Relaxed crystal structures

Ca2Ta8O11 (I4/mmm), relaxed in r2SCAN:
{"group": "I4/mmm", "cell": {"a": 5.883, "c": 15.647}, "sites": [["Ca", "4c", 0, 0.5, 0], ["Ta", "4e", 0, 0, 0.1251], ["Ta", "4e", 0, 0, 0.3807], ["Ta", "8f", 0.25, 0.25, 0.25], ["O", "2a", 0, 0, 0], ["O", "4d", 0, 0.5, 0.25], ["O", "16m", 0.2496, 0.2496, 0.3869]]}

SrNb4O6 (P4/mmm), relaxed in r2SCAN:
{"group": "P4/mmm", "cell": {"a": 4.176, "c": 8.081}, "sites": [["Sr", "1c", 0.5, 0.5, 0], ["Nb", "2g", 0, 0, 0.2513], ["Nb", "2e", 0, 0.5, 0.5], ["O", "1a", 0, 0, 0], ["O", "1d", 0.5, 0.5, 0.5], ["O", "4i", 0, 0.5, 0.2367]]}

Ba2Ta8O11 (I4/mmm), relaxed in r2SCAN:
{"group": "I4/mmm", "cell": {"a": 5.919, "c": 16.327}, "sites": [["Ba", "4c", 0, 0.5, 0], ["Ta", "4e", 0, 0, 0.1275], ["Ta", "4e", 0, 0, 0.3723], ["Ta", "8f", 0.25, 0.25, 0.25], ["O", "2a", 0, 0, 0], ["O", "4d", 0, 0.5, 0.25], ["O", "16m", 0.2495, 0.2495, 0.3797]]}

Sr2Nb8O11 (I4/mmm), relaxed in r2SCAN:
{"group": "I4/mmm", "cell": {"a": 5.918, "c": 15.906}, "sites": [["Sr", "4c", 0, 0.5, 0], ["Nb", "4e", 0, 0, 0.1252], ["Nb", "4e", 0, 0, 0.3776], ["Nb", "8f", 0.25, 0.25, 0.25], ["O", "2a", 0, 0, 0], ["O", "4d", 0, 0.5, 0.25], ["O", "16m", 0.2492, 0.2492, 0.3837]]}

Ca2Nb8O11 (I4/mmm), relaxed in r2SCAN:
{"group": "I4/mmm", "cell": {"a": 5.901, "c": 15.613}, "sites": [["Ca", "4c", 0, 0.5, 0], ["Nb", "4e", 0, 0, 0.1244], ["Nb", "4e", 0, 0, 0.3816], ["Nb", "8f", 0.25, 0.25, 0.25], ["O", "2a", 0, 0, 0], ["O", "4d", 0, 0.5, 0.25], ["O", "16m", 0.2491, 0.2491, 0.3868]]}

Sr2Ta8O11 (I4/mmm), relaxed in r2SCAN:
{"group": "I4/mmm", "cell": {"a": 5.9, "c": 15.91}, "sites": [["Sr", "4c", 0, 0.5, 0], ["Ta", "4e", 0, 0, 0.126], ["Ta", "4e", 0, 0, 0.3771], ["Ta", "8f", 0.25, 0.25, 0.25], ["O", "2a", 0, 0, 0], ["O", "4d", 0, 0.5, 0.25], ["O", "16m", 0.2496, 0.2496, 0.384]]}

Sr2Nb8O11 (I4/mmm), relaxed in PBEsol:
{"group": "I4/mmm", "cell": {"a": 5.884, "c": 15.8}, "sites": [["Sr", "4c", 0, 0.5, 0], ["Nb", "4e", 0, 0, 0.125], ["Nb", "4e", 0, 0, 0.3784], ["Nb", "8f", 0.25, 0.25, 0.25], ["O", "2a", 0, 0, 0], ["O", "4d", 0, 0.5, 0.25], ["O", "16m", 0.2491, 0.2491, 0.3837]]}
